Relaxed structures: P63/mmc WS2(0001) on Fm-3m SrF2(111)

7 cells of WS2(0001) on 4 of SrF2(111), with [1-540] along [10-1]; the film is strained by −2.6% and −2.6% in the plane and +1.9% along its normal. The learned potential PET-MAD placed the film on the substrate, for up to three pairs of terminations. DFT then relaxed up to 6 Å on each side of the interface, with the rest of the substrate held and the rest of the film rigid, and the same atoms of each slab alone.

The strained slab of P63/mmc WS2(0001) alone (56 S and 28 W atoms), relaxed in r2SCAN+rVV10:
84
Lattice="8.1655 0 0 -4.0827 7.0715 0 0 0 35.84" pbc="T T F"
S 0.222 0.801 6.932
S 3.138 1.812 6.931
S 6.054 2.822 6.931
S 0.805 3.832 6.931
S 3.721 4.842 6.931
S -1.528 5.853 6.931
S 1.388 6.863 6.931
W 1.97 0.464 8.521
W 4.886 1.475 8.521
W -0.363 2.485 8.521
W 2.554 3.495 8.521
W 5.47 4.505 8.521
W 0.221 5.515 8.521
W 3.137 6.526 8.521
S 0.22 0.802 10.11
S 3.136 1.812 10.11
S 6.052 2.822 10.11
S 0.803 3.832 10.11
S 3.719 4.843 10.11
S -1.53 5.853 10.11
S 1.387 6.863 10.11
S 1.966 0.46 13.171
S 4.883 1.47 13.171
S -0.367 2.48 13.171
S 2.55 3.491 13.171
S 5.466 4.501 13.171
S 0.217 5.511 13.171
S 3.133 6.521 13.171
W 0.216 0.797 14.76
W 3.132 1.807 14.76
W 6.048 2.817 14.76
W 0.799 3.828 14.76
W 3.715 4.838 14.76
W -1.534 5.848 14.76
W 1.382 6.858 14.76
S 1.966 0.461 16.349
S 4.882 1.471 16.349
S -0.367 2.481 16.349
S 2.549 3.491 16.349
S 5.466 4.502 16.349
S 0.216 5.512 16.349
S 3.133 6.522 16.349
S 0.21 0.804 19.492
S 3.127 1.814 19.492
S 6.043 2.825 19.492
S 0.794 3.835 19.492
S 3.71 4.845 19.492
S -1.539 5.855 19.492
S 1.377 6.866 19.492
W 1.961 0.468 21.08
W 4.877 1.478 21.08
W -0.372 2.488 21.08
W 2.544 3.498 21.08
W 5.46 4.508 21.08
W 0.211 5.519 21.08
W 3.127 6.529 21.08
S 0.211 0.804 22.669
S 3.128 1.814 22.669
S 6.044 2.825 22.669
S 0.794 3.835 22.669
S 3.711 4.845 22.669
S -1.539 5.855 22.669
S 1.378 6.865 22.669
S 1.956 0.461 25.731
S 4.872 1.471 25.731
S -0.377 2.481 25.731
S 2.539 3.491 25.731
S 5.455 4.502 25.731
S 0.206 5.512 25.731
S 3.122 6.522 25.731
W 0.205 0.797 27.32
W 3.121 1.807 27.32
W 6.037 2.817 27.32
W 0.788 3.827 27.32
W 3.704 4.838 27.32
W -1.545 5.848 27.32
W 1.371 6.858 27.32
S 1.957 0.461 28.909
S 4.873 1.471 28.909
S -0.376 2.481 28.909
S 2.54 3.491 28.909
S 5.456 4.502 28.909
S 0.207 5.512 28.909
S 3.123 6.522 28.909
